Relaxed structures from a DFT study of In on Al's site in Al7BN8 (Cm)

They can include metastable forms and reference structures, such as a clean host or a free molecule. Learned potentials proposed many of the starting structures, and made any amorphous part.

A periodic cell (Al104B15InN120, charge -2), relaxed in r2SCAN:
240
Lattice="9.7746 -9.1373 5.2844 -9.7746 -9.1373 -5.2844 4.8652 -9.1373 -10.5552" pbc="T T T"
Al -0.034 -13.743 -13.162
Al 0.054 -22.852 -13.144
Al 0.052 -19.783 -13.137
N -1.855 -19.747 -13.073
Al -4.849 -16.746 -13.114
Al 0 -16.73 -13.124
N -1.835 -17.091 -12.754
Al -2.329 -15.223 -12.394
N 0.81 -21.324 -12.295
N 0.652 -18.277 -12.273
N -4.215 -15.234 -12.288
N 0.843 -15.224 -12.28
B -2.431 -18.325 -12.161
N 2.975 -21.318 -10.687
N 2.98 -15.228 -10.674
N 3.093 -24.344 -10.559
N -1.93 -18.349 -10.559
Al -0.033 -18.284 -10.562
Al -4.876 -15.226 -10.578
N -1.77 -15.212 -10.564
Al 0.098 -15.225 -10.552
Al -0.036 -12.181 -10.577
N 3.121 -12.184 -10.551
N -1.932 -12.135 -10.636
Al 0.111 -21.322 -10.54
N 3.126 -18.272 -10.544
Al 2.485 -19.766 -9.659
Al 2.474 -16.784 -9.663
Al -2.398 -16.715 -9.672
Al -2.404 -13.728 -9.675
N 0.597 -13.675 -9.65
Al 2.475 -13.673 -9.663
N 0.596 -10.685 -9.65
Al 2.473 -10.696 -9.664
N 5.277 -25.914 -9.638
Al 2.487 -22.867 -9.646
N 5.496 -22.827 -9.644
N 0.607 -19.78 -9.64
N 5.48 -19.819 -9.636
N 0.594 -16.777 -9.65
N -4.284 -16.728 -9.644
N 5.488 -16.726 -9.641
N -4.287 -13.721 -9.647
N 5.487 -13.73 -9.641
N 5.484 -10.635 -9.64
Al 4.984 -22.852 -7.861
Al 0.066 -19.815 -7.865
Al 4.939 -19.771 -7.858
Al 9.814 -19.819 -7.858
Al 4.94 -16.756 -7.866
Al 0.053 -16.738 -7.876
Al 9.826 -16.742 -7.862
Al -4.818 -13.689 -7.87
Al 0.054 -13.712 -7.878
Al 4.942 -13.697 -7.866
Al -4.828 -10.658 -7.86
Al 4.949 -10.676 -7.857
Al 0.061 -10.642 -7.874
N 3.04 -22.968 -7.804
N 7.904 -19.851 -7.793
N 3.022 -19.666 -7.813
N 3.023 -16.876 -7.821
N -1.862 -16.619 -7.81
N 7.911 -16.609 -7.801
N -1.862 -13.827 -7.812
N 7.912 -13.846 -7.798
N 3.025 -13.577 -7.823
N -6.743 -10.789 -7.823
N 3.025 -10.783 -7.821
N -1.852 -10.521 -7.798
N 3.007 -7.484 -7.779
N 7.856 -22.512 -7.693
N 0.661 -21.321 -6.997
Al 2.504 -21.323 -6.991
N 5.665 -21.281 -7
B 7.318 -21.262 -6.972
N 10.402 -21.341 -7.008
N 0.805 -18.273 -7.031
B 2.439 -18.278 -7.016
N 5.526 -18.256 -6.994
N 10.573 -18.277 -7.024
Al 7.37 -18.243 -6.975
N -4.074 -15.225 -7.026
B -2.442 -15.226 -7.014
N 0.644 -15.225 -7.015
Al 2.484 -15.227 -7.013
N 5.696 -15.227 -7.021
B 7.334 -15.227 -7.005
N 10.415 -15.229 -7.003
B -7.319 -12.178 -7.009
N -4.236 -12.176 -7.003
Al -2.395 -12.176 -6.999
N 0.808 -12.178 -7.036
B 2.442 -12.169 -7.022
N 5.528 -12.195 -6.995
Al 7.372 -12.21 -6.971
N 5.668 -9.168 -6.982
N -4.055 -9.13 -7.028
B -2.432 -9.13 -7.003
N 0.653 -9.139 -6.999
Al 2.494 -9.141 -6.981
N 2.966 -18.275 -5.426
N 12.72 -18.29 -5.421
N -1.918 -15.227 -5.411
N 7.869 -15.232 -5.4
N -6.794 -12.194 -5.412
N 2.967 -12.169 -5.442
N -1.9 -9.133 -5.403
N 2.985 -6.088 -5.401
N 3.123 -21.315 -5.258
Al 5 -21.305 -5.253
Al 0.115 -18.276 -5.273
Al 4.866 -18.264 -5.28
Al 9.895 -18.269 -5.26
Al -0.02 -15.226 -5.299
N 3.124 -15.225 -5.294
Al 5.003 -15.227 -5.265
Al 9.772 -15.231 -5.277
Al -4.897 -12.175 -5.284
N -1.758 -12.176 -5.273
Al 0.115 -12.172 -5.28
Al 4.867 -12.192 -5.281
N -6.595 -9.209 -5.313
Al -4.743 -9.144 -5.267
Al -0.006 -9.132 -5.283
Al 0.122 -6.09 -5.259
N 8.014 -18.257 -5.249
N 8.008 -12.204 -5.241
Al 5.001 -9.153 -5.238
N 3.122 -9.143 -5.249
N 0.605 -19.819 -4.368
Al 2.487 -19.824 -4.376
N 5.481 -19.753 -4.352
Al -2.397 -16.785 -4.38
N 5.498 -16.77 -4.365
Al 7.376 -16.773 -4.36
N 0.599 -16.725 -4.386
Al 2.483 -16.719 -4.406
N 10.397 -16.726 -4.359
Al 12.299 -16.717 -4.368
N -4.278 -13.679 -4.37
Al -2.397 -13.667 -4.384
N 0.594 -13.723 -4.395
Al 2.475 -13.717 -4.436
N 5.501 -13.686 -4.367
Al 7.377 -13.693 -4.358
N 10.377 -13.73 -4.354
N -4.259 -10.693 -4.36
Al -2.388 -10.688 -4.371
Al -7.268 -10.63 -4.365
N 0.608 -10.635 -4.365
Al 2.49 -10.634 -4.364
N -4.269 -7.602 -4.366
Al -2.403 -7.58 -4.365
N 0.618 -7.636 -4.363
Al 2.5 -7.642 -4.371
N 0.618 -4.543 -4.362
Al 2.499 -4.536 -4.372
Al 7.365 -19.74 -4.349
N 5.471 -10.709 -4.338
Al 7.356 -10.74 -4.314
In -7.214 -7.45 -4.247
Al 0.07 -16.757 -2.6
Al 9.854 -16.759 -2.582
Al 4.95 -16.73 -2.583
N 3.038 -16.643 -2.599
N 3.034 -13.761 -2.649
Al 0.064 -13.683 -2.609
Al 4.947 -13.718 -2.589
Al 9.842 -13.694 -2.575
Al 0.075 -10.671 -2.583
Al 4.941 -10.659 -2.564
Al 0.075 -7.601 -2.586
Al 4.957 -7.625 -2.585
Al 0.078 -4.579 -2.584
N -1.852 -16.878 -2.54
N 7.936 -16.87 -2.52
N -1.851 -13.572 -2.545
N 7.927 -13.586 -2.513
N -1.838 -10.784 -2.529
N 7.921 -10.807 -2.492
N 3.029 -10.53 -2.515
N 3.041 -7.736 -2.525
N -1.832 -7.49 -2.526
N -1.827 -4.693 -2.525
N 3.041 -4.445 -2.527
N 0.789 -15.213 -1.789
B 2.468 -15.152 -1.83
N 0.657 -18.269 -1.729
Al 2.504 -18.261 -1.72
Al -2.385 -15.224 -1.727
N 5.551 -15.225 -1.72
Al 7.381 -15.23 -1.694
N 10.59 -15.224 -1.729
B 12.224 -15.23 -1.714
B -2.428 -12.182 -1.728
N 0.659 -12.184 -1.726
Al 2.503 -12.196 -1.698
N 5.705 -12.189 -1.73
B 7.339 -12.189 -1.702
Al -2.386 -9.133 -1.714
N 0.824 -9.134 -1.742
B 2.455 -9.142 -1.72
N 5.539 -9.138 -1.718
Al 7.38 -9.138 -1.713
B -2.427 -6.086 -1.721
N 0.667 -6.091 -1.72
Al 2.507 -6.091 -1.708
Al -2.401 -3.057 -1.721
N 0.825 -3.042 -1.744
N 3.016 -15.049 -0.447
N 7.876 -12.187 -0.114
N 2.978 -9.138 -0.124
Al 0.107 -15.21 -0.009
Al 4.84 -15.206 0.02
N 8.024 -15.228 0.031
Al 0.02 -12.193 0.001
N 3.13 -12.191 0.036
Al 5 -12.186 0.028
Al 9.77 -12.185 0.002
Al 0.135 -9.138 0.016
Al 4.875 -9.141 0
N 8.014 -9.139 0.015
Al 0.006 -6.091 -0.004
N 3.138 -6.094 0.02
Al 5.014 -6.09 0.017
Al 0.134 -3.044 0.014
N 5.519 -13.71 0.92
Al 7.378 -13.737 0.923
Al 2.499 -10.704 0.922
N 5.499 -10.632 0.918
Al 7.376 -10.633 0.908
Al 2.502 -7.587 0.91
N 5.497 -7.639 0.914
Al 2.502 -4.601 0.909
Al 2.558 -13.768 0.966
Al 9.844 -10.646 2.696
N 7.926 -10.54 2.749
B 7.334 -9.144 3.552
Al 9.753 -9.149 5.268

A periodic cell (Al104B15InN120, charge -1, atomic moments summing to 0.5 μB), relaxed in r2SCAN:
240
Lattice="9.7746 -9.1373 5.2844 -9.7746 -9.1373 -5.2844 4.8652 -9.1373 -10.5552" pbc="T T T"
Al 0.051 -22.854 -13.142
Al 0.057 -19.791 -13.137
N -1.854 -19.715 -13.077
Al 0.053 -16.759 -13.107
Al -4.869 -16.741 -13.113
Al 0.02 -13.706 -13.143
N -1.811 -17.008 -12.795
N 0.809 -21.326 -12.293
N 0.659 -18.291 -12.263
N -4.229 -15.233 -12.281
Al -2.367 -15.221 -12.307
N 0.82 -15.221 -12.284
B -2.428 -18.29 -12.187
N 2.97 -21.319 -10.682
N 2.97 -15.228 -10.676
N -1.926 -12.157 -10.656
N 3.084 -24.346 -10.553
N -1.925 -18.325 -10.594
Al -0.025 -18.285 -10.552
Al -4.89 -15.226 -10.565
Al -0.029 -12.181 -10.565
Al 0.111 -21.321 -10.538
N 3.125 -18.274 -10.536
N -1.769 -15.213 -10.535
Al 0.103 -15.225 -10.538
N 3.122 -12.182 -10.541
Al 2.485 -19.766 -9.651
Al 2.478 -16.784 -9.654
Al -2.399 -16.716 -9.652
Al -2.405 -13.727 -9.652
Al 2.479 -13.672 -9.654
Al 2.473 -10.695 -9.654
N 5.272 -25.913 -9.634
Al 2.474 -22.867 -9.645
N 5.49 -22.825 -9.641
N 0.606 -19.78 -9.634
N 5.481 -19.821 -9.635
N 0.597 -16.778 -9.644
N -4.283 -16.726 -9.64
N 5.485 -16.725 -9.637
N -4.286 -13.725 -9.642
N 0.6 -13.676 -9.643
N 5.484 -13.731 -9.638
N 0.595 -10.685 -9.642
N 5.487 -10.631 -9.639
Al 4.962 -22.855 -7.86
Al 0.065 -19.813 -7.859
Al 4.943 -19.78 -7.856
Al 9.82 -19.811 -7.856
Al 4.944 -16.759 -7.861
Al 0.059 -16.739 -7.867
Al 9.824 -16.741 -7.86
Al -4.821 -13.691 -7.865
Al 0.06 -13.714 -7.868
Al 4.945 -13.693 -7.861
Al -4.825 -10.666 -7.863
Al 4.953 -10.667 -7.856
Al 0.06 -10.645 -7.866
N 3.032 -22.969 -7.804
N 7.908 -19.885 -7.794
N 3.026 -19.67 -7.806
N 3.026 -16.876 -7.811
N -1.857 -16.622 -7.802
N 7.909 -16.618 -7.8
N -1.856 -13.827 -7.803
N 7.91 -13.84 -7.798
N 3.028 -13.577 -7.813
N -6.741 -10.795 -7.826
N 3.029 -10.779 -7.812
N -1.853 -10.528 -7.8
N 2.997 -7.483 -7.78
N 7.89 -22.604 -7.737
N 0.656 -21.321 -6.995
Al 2.498 -21.323 -6.988
N 5.682 -21.303 -7.008
B 7.326 -21.293 -6.983
N 10.413 -21.324 -6.994
N 0.809 -18.273 -7.023
B 2.443 -18.276 -7.007
N 5.53 -18.266 -6.993
Al 7.372 -18.258 -6.976
N 10.572 -18.274 -7.02
N -4.071 -15.226 -7.021
B -2.439 -15.227 -7.004
N 0.649 -15.227 -7.006
Al 2.489 -15.227 -7
N 5.696 -15.227 -7.018
B 7.33 -15.228 -7.001
N 10.41 -15.23 -6.999
B -7.32 -12.185 -7.01
N -4.234 -12.178 -7
Al -2.393 -12.178 -6.991
N 0.812 -12.179 -7.027
B 2.445 -12.172 -7.012
N 5.532 -12.186 -6.995
Al 7.375 -12.196 -6.975
N -4.055 -9.133 -7.03
B -2.434 -9.133 -7.007
N 0.648 -9.139 -6.995
Al 2.486 -9.141 -6.977
N 5.684 -9.145 -6.992
N 2.97 -18.275 -5.416
N 12.715 -18.287 -5.414
N -1.914 -15.228 -5.406
N 7.863 -15.231 -5.398
N -6.793 -12.201 -5.411
N 2.97 -12.172 -5.427
N -1.91 -9.134 -5.4
N 2.977 -6.089 -5.399
N 3.126 -21.32 -5.26
Al 5.003 -21.312 -5.256
Al 0.12 -18.274 -5.265
Al 4.87 -18.269 -5.279
N 8.014 -18.265 -5.251
Al 9.894 -18.271 -5.257
Al -0.016 -15.228 -5.29
N 3.128 -15.226 -5.279
Al 5.005 -15.227 -5.262
Al 9.765 -15.231 -5.276
Al -4.894 -12.181 -5.283
N -1.754 -12.18 -5.267
Al 0.12 -12.177 -5.271
Al 4.87 -12.186 -5.281
N -6.585 -9.236 -5.326
Al -4.734 -9.153 -5.271
Al -0.012 -9.134 -5.279
N 3.126 -9.139 -5.252
Al 0.118 -6.09 -5.257
N 8.009 -12.195 -5.246
Al 5.004 -9.145 -5.242
N 0.607 -19.82 -4.365
Al 2.488 -19.829 -4.377
N 5.486 -19.762 -4.356
Al 7.369 -19.751 -4.357
Al -2.394 -16.784 -4.373
N 5.496 -16.773 -4.364
Al 7.376 -16.778 -4.363
N 0.605 -16.724 -4.373
Al 2.488 -16.718 -4.389
N 10.387 -16.726 -4.357
Al 12.282 -16.717 -4.365
N -4.276 -13.681 -4.366
Al -2.395 -13.67 -4.377
N 0.601 -13.727 -4.38
Al 2.481 -13.723 -4.414
N 5.499 -13.682 -4.367
Al 7.377 -13.685 -4.363
N 10.369 -13.73 -4.352
N -4.257 -10.696 -4.357
Al -2.385 -10.694 -4.367
Al -7.268 -10.645 -4.372
N 0.608 -10.634 -4.362
Al 2.49 -10.629 -4.365
N -4.287 -7.593 -4.36
Al -2.403 -7.581 -4.365
N 0.611 -7.637 -4.361
Al 2.492 -7.643 -4.368
N 0.61 -4.543 -4.36
Al 2.493 -4.536 -4.37
N 5.479 -10.7 -4.345
Al 7.361 -10.725 -4.328
In -7.236 -7.52 -4.286
Al 0.073 -16.757 -2.589
Al 9.849 -16.761 -2.58
Al 4.953 -16.736 -2.585
N 3.04 -16.636 -2.568
N 3.035 -13.781 -2.608
Al 0.068 -13.687 -2.598
Al 4.952 -13.714 -2.591
Al 9.837 -13.692 -2.574
Al 0.077 -10.672 -2.581
Al 4.946 -10.653 -2.569
Al 0.071 -7.602 -2.583
Al 4.955 -7.624 -2.579
Al 0.074 -4.579 -2.581
N -1.848 -16.876 -2.531
N 7.931 -16.874 -2.522
N -1.848 -13.576 -2.536
N 7.924 -13.581 -2.516
N -1.837 -10.788 -2.525
N 7.921 -10.799 -2.499
N 3.033 -10.528 -2.518
N 3.038 -7.737 -2.524
N -1.845 -7.49 -2.524
N -1.838 -4.692 -2.522
N 3.038 -4.447 -2.526
N 0.804 -15.216 -1.762
B 2.468 -15.161 -1.789
N 0.66 -18.27 -1.722
Al 2.504 -18.276 -1.727
Al -2.391 -15.224 -1.722
N 5.556 -15.226 -1.731
Al 7.388 -15.23 -1.703
N 10.582 -15.224 -1.728
B 12.213 -15.231 -1.711
B -2.428 -12.186 -1.724
N 0.661 -12.184 -1.72
Al 2.503 -12.184 -1.703
N 5.704 -12.186 -1.731
B 7.338 -12.185 -1.707
Al -2.376 -9.142 -1.707
N 0.823 -9.135 -1.739
B 2.454 -9.137 -1.721
N 5.541 -9.137 -1.715
Al 7.382 -9.138 -1.704
B -2.429 -6.085 -1.718
N 0.662 -6.091 -1.718
Al 2.502 -6.092 -1.706
Al -2.389 -3.047 -1.712
N 0.823 -3.043 -1.741
N 3.031 -15.053 -0.363
N 7.869 -12.185 -0.114
N 2.98 -9.134 -0.123
Al 0.089 -15.209 -0.001
Al 4.879 -15.204 -0.007
N 8.015 -15.228 0.029
Al 0.01 -12.187 0.001
N 3.134 -12.172 0.028
Al 5.006 -12.18 0.026
Al 9.766 -12.184 0.004
Al 0.135 -9.137 0.02
Al 4.879 -9.138 0.002
N 8.018 -9.137 0.022
Al 0.001 -6.091 -0.001
N 3.138 -6.095 0.021
Al 5.015 -6.091 0.021
Al 0.135 -3.044 0.018
Al 2.528 -13.703 0.932
N 5.508 -13.717 0.926
Al 7.38 -13.735 0.922
Al 2.498 -10.69 0.918
N 5.501 -10.631 0.921
Al 7.38 -10.629 0.912
Al 2.499 -7.584 0.912
N 5.5 -7.64 0.918
Al 2.5 -4.605 0.91
Al 9.847 -10.646 2.699
N 7.928 -10.536 2.753
B 7.334 -9.141 3.557
Al 9.744 -9.152 5.269

A periodic cell (Al104B15InN120, charge +1, atomic moments summing to 0.6 μB), relaxed in r2SCAN:
240
Lattice="9.7746 -9.1373 5.2844 -9.7746 -9.1373 -5.2844 4.8652 -9.1373 -10.5552" pbc="T T T"
In -2.434 -17.157 -14.427
N -1.25 -15.634 -13.568
N -1.878 -19.762 -13.08
Al -4.898 -16.736 -13.093
Al 0.031 -13.702 -13.124
N 0.811 -21.302 -12.301
N 0.613 -18.196 -12.338
N -4.193 -15.222 -12.307
Al -2.372 -14.914 -12.271
B -2.565 -18.574 -12.192
N 0.974 -15.131 -12.23
N 2.967 -21.309 -10.686
N -1.939 -18.314 -10.737
N 3.155 -24.348 -10.559
Al -0.022 -18.253 -10.609
N 3.122 -18.267 -10.553
Al -4.881 -15.217 -10.575
N -1.729 -15.205 -10.583
N 3.034 -15.21 -10.647
Al -0.018 -12.157 -10.562
N -1.917 -12.116 -10.632
Al 4.827 -9.167 -10.568
Al 0.115 -21.318 -10.546
Al 0.159 -15.202 -10.542
N 3.135 -12.171 -10.538
Al 2.489 -22.869 -9.659
Al 2.474 -19.751 -9.662
N 0.589 -19.75 -9.674
N 0.602 -16.772 -9.665
Al 2.495 -16.772 -9.664
N -4.275 -16.726 -9.669
Al -2.399 -16.71 -9.708
N -4.262 -13.722 -9.662
Al 2.466 -10.69 -9.659
N 5.304 -25.939 -9.602
N 5.502 -22.804 -9.643
N 5.495 -19.816 -9.643
N 5.507 -16.732 -9.64
Al -2.378 -13.703 -9.648
N 0.615 -13.656 -9.636
Al 2.499 -13.66 -9.648
N 5.512 -13.725 -9.635
N 0.601 -10.665 -9.642
N 5.507 -10.646 -9.646
Al 4.94 -22.823 -7.86
Al 0.069 -19.801 -7.883
Al 4.939 -19.751 -7.864
Al 9.834 -19.79 -7.855
Al 4.95 -16.754 -7.869
Al 0.065 -16.736 -7.886
Al 9.84 -16.729 -7.86
Al -4.803 -13.689 -7.88
Al 0.071 -13.708 -7.868
Al 4.949 -13.707 -7.867
Al -4.813 -10.661 -7.868
Al 4.913 -10.723 -7.88
Al 0.067 -10.639 -7.869
N 3.037 -22.964 -7.812
N 7.915 -19.811 -7.799
N 3.021 -19.653 -7.822
N 3.031 -16.873 -7.822
N -1.852 -16.625 -7.849
N 7.923 -16.598 -7.802
N 7.93 -13.857 -7.809
N -1.845 -13.828 -7.812
N 3.034 -13.572 -7.806
N -6.727 -10.772 -7.825
N 3.017 -10.789 -7.815
N -1.844 -10.517 -7.8
N 3.001 -7.477 -7.776
N 7.88 -22.403 -7.697
N 0.662 -21.309 -7.017
Al 2.503 -21.308 -6.997
N 5.668 -21.263 -7.011
N 10.427 -21.299 -6.988
B 7.333 -21.182 -6.984
N 0.814 -18.267 -7.037
B 2.445 -18.272 -7.03
N 10.589 -18.258 -7.017
N 5.534 -18.247 -6.99
Al 7.376 -18.215 -6.97
N -4.059 -15.226 -7.039
B -2.434 -15.222 -7.026
N 0.654 -15.227 -7.013
Al 2.493 -15.228 -7.016
N 5.705 -15.228 -7.021
B 7.344 -15.234 -7.012
N 10.428 -15.219 -6.992
Al 7.371 -12.262 -6.974
B -7.301 -12.195 -7.02
N -4.218 -12.177 -7.015
Al -2.379 -12.172 -6.996
N 0.818 -12.176 -7.022
B 2.442 -12.178 -7.02
N 5.534 -12.205 -6.992
N 5.642 -9.214 -6.994
N -4.048 -9.131 -7.04
B -2.409 -9.138 -7.014
N 0.658 -9.131 -7.008
Al 2.486 -9.144 -6.983
N 2.982 -18.279 -5.425
N 12.723 -18.282 -5.41
N -1.906 -15.231 -5.421
N 7.861 -15.222 -5.399
N -6.759 -12.244 -5.433
N 2.981 -12.174 -5.414
N -1.858 -9.163 -5.423
N 2.993 -6.086 -5.41
N 3.139 -21.31 -5.27
Al 5.015 -21.294 -5.259
Al 0.122 -18.276 -5.282
Al 4.883 -18.263 -5.277
Al 9.898 -18.253 -5.256
Al -0.015 -15.232 -5.303
N 3.132 -15.23 -5.287
Al 5.014 -15.226 -5.27
Al 9.763 -15.222 -5.277
Al -4.862 -12.194 -5.296
N -1.743 -12.191 -5.27
Al 0.124 -12.18 -5.271
Al 4.879 -12.187 -5.276
N 8.009 -12.199 -5.254
N -6.529 -9.293 -5.322
Al -4.667 -9.157 -5.274
Al 0.025 -9.148 -5.291
N 3.118 -9.143 -5.253
Al 0.157 -6.074 -5.266
N 8.018 -18.238 -5.245
Al 4.981 -9.156 -5.228
Al 2.487 -16.739 -4.45
N 0.621 -19.809 -4.368
Al 2.5 -19.827 -4.379
N 5.496 -19.751 -4.355
Al -2.391 -16.78 -4.384
Al 7.375 -16.762 -4.354
N 0.615 -16.726 -4.377
N 10.4 -16.708 -4.356
Al 12.289 -16.708 -4.372
N -4.261 -13.689 -4.37
Al -2.388 -13.679 -4.385
N 0.612 -13.736 -4.375
Al 2.484 -13.725 -4.449
Al 7.374 -13.684 -4.356
N 10.382 -13.722 -4.361
Al -7.254 -10.745 -4.422
N -4.237 -10.71 -4.361
Al -2.361 -10.7 -4.372
Al 7.374 -10.719 -4.351
N 0.619 -10.644 -4.358
Al 2.493 -10.634 -4.361
N -4.091 -7.635 -4.422
Al -2.256 -7.597 -4.402
N 0.619 -7.636 -4.369
Al 2.5 -7.64 -4.372
N 0.638 -4.526 -4.37
Al 2.513 -4.526 -4.382
Al 7.378 -19.724 -4.346
N 5.486 -16.759 -4.345
N 5.485 -13.686 -4.347
N 5.495 -10.697 -4.348
Al -4.508 -7.438 -2.657
Al 0.052 -16.793 -2.608
Al 4.976 -16.722 -2.564
Al 9.852 -16.747 -2.579
N 3.013 -16.577 -2.563
N 3.009 -13.892 -2.562
Al -4.793 -13.712 -2.592
Al 0.05 -13.668 -2.605
Al 4.968 -13.729 -2.567
Al 9.842 -13.687 -2.583
Al 0.082 -10.662 -2.581
Al 4.959 -10.658 -2.568
Al -4.798 -10.631 -2.598
Al 0.103 -7.6 -2.58
Al 4.971 -7.625 -2.595
Al 0.129 -4.572 -2.584
N -1.84 -16.867 -2.539
N 7.927 -16.857 -2.512
N -1.844 -13.576 -2.537
N 7.917 -13.58 -2.517
N -1.836 -10.777 -2.522
N 7.926 -10.786 -2.525
N 3.046 -10.563 -2.525
N 3.055 -7.747 -2.535
N -1.803 -7.485 -2.526
N -1.761 -4.661 -2.504
N 3.058 -4.443 -2.542
B 2.337 -15.238 -2.208
N 0.876 -15.234 -1.792
N 0.666 -18.268 -1.712
Al 2.501 -18.274 -1.7
Al -2.378 -15.223 -1.716
N 5.513 -15.219 -1.655
Al 7.384 -15.218 -1.681
N 10.599 -15.212 -1.737
B 12.215 -15.223 -1.715
B -2.426 -12.167 -1.723
N 0.659 -12.187 -1.722
Al 2.492 -12.195 -1.696
N 5.702 -12.19 -1.728
B 7.349 -12.187 -1.712
Al -2.375 -9.121 -1.723
N 0.842 -9.138 -1.741
B 2.468 -9.138 -1.718
N 5.551 -9.136 -1.728
Al 7.39 -9.131 -1.721
N 0.696 -6.091 -1.719
Al 2.531 -6.095 -1.716
B -2.342 -6.01 -1.67
Al -2.374 -3.033 -1.711
N 0.854 -3.037 -1.742
N 7.892 -12.166 -0.129
N 3.001 -9.135 -0.138
Al 0.176 -15.227 0.026
N 8.066 -15.201 0.022
Al -0.001 -12.17 -0.003
N 3.155 -12.187 0.017
Al 5.046 -12.187 0.044
Al 9.787 -12.169 -0.011
Al 0.139 -9.132 0.012
Al 4.898 -9.135 -0.008
N 8.025 -9.127 0.006
Al 0.047 -6.088 0.004
N 3.16 -6.109 0.009
Al 5.032 -6.096 0.01
Al 0.14 -3.058 0.005
Al 5.004 -15.223 0.129
N 3.253 -15.213 0.768
Al 7.451 -13.713 0.943
Al 2.517 -10.663 0.908
N 5.512 -10.622 0.919
Al 7.393 -10.618 0.905
Al 2.519 -7.588 0.905
N 5.509 -7.638 0.915
Al 2.522 -4.63 0.902
N 5.598 -13.683 0.97
Al 2.499 -13.547 1.073
Al 9.861 -10.651 2.694
N 7.944 -10.523 2.751
B 7.34 -9.142 3.557

A periodic cell (Al41B6InN48, charge +2), relaxed in HSE06:
96
Lattice="9.7657 0 0.0055 4.8829 -9.1373 0.0027 -0.0177 0 -10.5579" pbc="T T T"
N 8.015 -3.088 -10.539
Al 9.9 -3.083 -10.53
Al 9.899 -6.102 -10.418
N 10.542 -7.653 -9.676
Al 12.388 -7.618 -9.666
N 8.173 -6.08 -9.705
Al 2.487 -1.603 -9.695
In 7.222 -7.912 -9.58
N 5.197 -7.679 -9.628
Al 2.536 -4.62 -9.631
N 5.511 -4.566 -9.642
N 10.458 -4.555 -9.578
N 5.482 -1.591 -9.619
Al 7.356 -1.577 -9.645
N 10.378 -1.509 -9.647
Al 7.369 -4.432 -9.467
N 8.328 -6.782 -8.266
Al 10.055 -7.471 -7.925
Al 4.965 -4.554 -7.854
Al 9.794 -1.556 -7.879
Al 4.887 -7.592 -7.799
N 3.084 -4.699 -7.791
Al 9.826 -4.532 -7.833
N 7.895 -1.562 -7.796
Al 4.944 -1.478 -7.849
N 2.984 -1.399 -7.767
N 12.779 -7.458 -7.747
N 7.897 -4.185 -7.685
N 10.351 -9.055 -7.023
Al 12.214 -9.097 -6.97
N 5.57 -6.089 -7.007
B 12.248 -6.054 -6.952
N 10.681 -6.006 -6.97
Al 7.385 -5.836 -6.998
Al 2.482 -3.122 -6.968
N 5.682 -2.996 -7.001
N 10.421 -3.021 -6.973
B 7.331 -2.947 -6.963
N 0.846 -0.046 -7.001
B 2.288 -0.447 -6.785
N 2.935 -0.082 -5.455
N 12.757 -6.09 -5.377
N 7.844 -2.994 -5.368
Al 4.874 -6.086 -5.284
N 8.01 -6.099 -5.304
Al 9.895 -6.086 -5.266
N 3.114 -3.075 -5.255
Al 4.989 -3.04 -5.259
Al 9.74 -3.04 -5.265
Al 4.864 -0.003 -5.298
N 12.855 -9.133 -5.248
Al 0.065 -0.019 -5.234
Al 7.336 -7.612 -4.485
N 5.476 -7.604 -4.382
N 10.334 -7.639 -4.36
Al 12.229 -7.641 -4.365
Al 2.47 -4.557 -4.364
N 5.495 -4.593 -4.371
Al 7.368 -4.574 -4.428
N 5.462 -1.49 -4.369
N 10.349 -4.548 -4.342
Al 2.466 -1.63 -4.335
Al 7.342 -1.479 -4.344
N 10.363 -1.55 -4.345
Al 4.914 -7.674 -2.606
Al 9.828 -7.608 -2.575
N 7.867 -7.47 -2.594
N 7.875 -4.787 -2.557
Al 9.829 -4.617 -2.568
Al 4.918 -4.548 -2.607
Al 4.942 -1.553 -2.59
Al 9.821 -1.547 -2.574
N 12.777 -7.76 -2.524
N 3.01 -4.465 -2.526
N 3.027 -1.7 -2.543
N 7.906 -1.427 -2.517
B 7.199 -6.126 -2.231
N 5.748 -6.121 -1.799
Al 2.488 -0.058 -1.764
N 5.703 -0.02 -1.778
N 10.366 -6.11 -1.656
Al 12.229 -6.113 -1.701
B 2.449 -3.1 -1.729
N 5.536 -3.069 -1.728
Al 7.363 -3.081 -1.698
N 10.577 -3.078 -1.734
N 0.657 -0.019 -1.725
B 7.318 -0.04 -1.74
N 3.002 -3.107 -0.151
N 7.834 -0.068 -0.173
N 3.254 -0.205 -0.102
Al 5.009 -6.079 -0.007
N 12.921 -6.086 -0.01
Al 4.892 -3.068 -0.009
Al 9.686 -0.082 -0.045
Al 5.124 -0.036 0.001
